Relaxed structures: P-3m1 SrMg2As2(0001) on Fm-3m Cs2ZrCl6(111)

3 cells of SrMg2As2(0001) on 1 of Cs2ZrCl6(111), with [01-10] along [10-1]; the film is strained by −4.3% and −4.3% in the plane and +2.6% along its normal. The learned potential PET-MAD placed the film on the substrate, for up to three pairs of terminations. DFT then relaxed up to 6 Å on each side of the interface, with the rest of the substrate held and the rest of the film rigid, and the same atoms of each slab alone.

The interface (18 As, 24 Cl, 8 Cs, 18 Mg, 9 Sr and 4 Zr atoms), relaxed in r2SCAN+rVV10:
81
Lattice="7.2954 0 0 -3.6477 6.318 0 0 0 57.6" pbc="T T F"
Cl 1.757 1.02 6.712
Cl 5.531 1.021 6.714
Cl 3.645 4.29 6.709
Cs 0.005 4.214 6.762
Zr -0.002 0.004 8.104
Cl -0.002 2.005 9.571
Cl -1.916 5.317 9.566
Cl 1.91 5.316 9.566
Cs 3.65 2.111 9.671
Cs 0 0 12.654
Cl 3.648 0.086 12.715
Cl 1.898 3.116 12.715
Cl 5.397 3.116 12.715
Zr 3.648 2.106 14.143
Cl 1.898 1.096 15.572
Cl 5.397 1.096 15.572
Cl 3.648 4.127 15.572
Cs 0 4.212 15.632
Cs 3.648 2.106 18.611
Cl 0 2.192 18.671
Cl -1.75 5.222 18.671
Cl 1.75 5.222 18.671
Zr 0 4.212 20.1
Cl -1.75 3.202 21.529
Cl 1.75 3.202 21.529
Cl 0 6.232 21.529
Cs 0 0 21.589
Cs -0.02 4.213 24.538
Cl 1.735 0.929 24.635
Cl 5.588 1.059 24.632
Cl 3.551 4.33 24.633
Zr 3.622 6.317 26.113
Cs 3.622 2.106 27.18
Cl 0.12 2.039 27.562
Cl -1.983 5.171 27.565
Cl 1.78 5.424 27.559
Mg 1.062 2.088 30.221
Mg -2.427 4.315 30.225
Mg 1.244 6.223 30.224
As 3.606 2.099 30.761
As -0.042 4.205 31.103
As 3.605 6.312 31.157
Sr 2.409 0.016 33.023
Sr 6.006 2.106 33.023
Sr 2.398 4.175 33.023
As 1.171 2.098 35.035
As 4.821 4.207 35.036
As 1.174 6.309 35.035
Mg 3.604 2.097 35.878
Mg -0.044 4.203 35.878
Mg 3.604 6.309 35.878
Mg 1.171 2.097 37.774
Mg 4.818 4.203 37.774
Mg 1.171 6.309 37.774
As 3.603 2.098 38.622
As -0.044 4.204 38.622
As 3.603 6.31 38.622
Sr 6.036 2.098 40.616
Sr 2.388 4.203 40.616
Sr -1.26 6.309 40.616
As 1.172 2.098 42.609
As 4.82 4.204 42.609
As 1.172 6.31 42.609
Mg 3.604 2.097 43.457
Mg -0.044 4.203 43.457
Mg 3.604 6.309 43.457
Mg 1.171 2.097 45.353
Mg 4.818 4.203 45.353
Mg 1.171 6.309 45.353
As 3.603 2.098 46.201
As -0.044 4.204 46.201
As 3.603 6.31 46.201
Sr 6.036 2.1 48.179
Sr 2.388 4.206 48.179
Sr -1.26 6.312 48.179
As 1.168 2.097 50.227
As 4.816 4.203 50.227
As 1.168 6.309 50.227
Mg 3.598 2.098 50.929
Mg -0.049 4.204 50.929
Mg 3.598 6.31 50.929

The strained slab of P-3m1 SrMg2As2(0001) alone (18 As, 18 Mg and 9 Sr atoms), relaxed in r2SCAN+rVV10:
45
Lattice="7.2954 0 0 -3.6477 6.318 0 0 0 34.56" pbc="T T F"
Mg 1.164 2.1 6.967
Mg 4.812 4.206 6.967
Mg 1.164 6.312 6.967
As 3.597 2.099 7.67
As -0.051 4.204 7.669
As 3.596 6.31 7.669
Sr 6.029 2.098 9.715
Sr 2.381 4.205 9.716
Sr -1.268 6.31 9.715
As 1.165 2.099 11.693
As 4.813 4.205 11.693
As 1.165 6.311 11.693
Mg 3.597 2.1 12.542
Mg -0.051 4.206 12.542
Mg 3.597 6.312 12.542
Mg 1.164 2.099 14.438
Mg 4.811 4.205 14.438
Mg 1.164 6.311 14.438
As 3.596 2.1 15.287
As -0.051 4.206 15.287
As 3.596 6.312 15.287
Sr 6.029 2.1 17.28
Sr 2.381 4.206 17.28
Sr -1.267 6.312 17.28
As 1.165 2.1 19.273
As 4.813 4.207 19.273
As 1.165 6.312 19.273
Mg 3.597 2.1 20.121
Mg -0.051 4.206 20.121
Mg 3.597 6.312 20.121
Mg 1.164 2.099 22.017
Mg 4.811 4.205 22.017
Mg 1.164 6.311 22.017
As 3.596 2.1 22.865
As -0.051 4.206 22.865
As 3.596 6.312 22.865
Sr 6.029 2.102 24.844
Sr 2.381 4.208 24.844
Sr -1.267 6.314 24.844
As 1.161 2.1 26.891
As 4.808 4.206 26.891
As 1.161 6.312 26.891
Mg 3.591 2.1 27.593
Mg -0.056 4.206 27.593
Mg 3.591 6.312 27.593
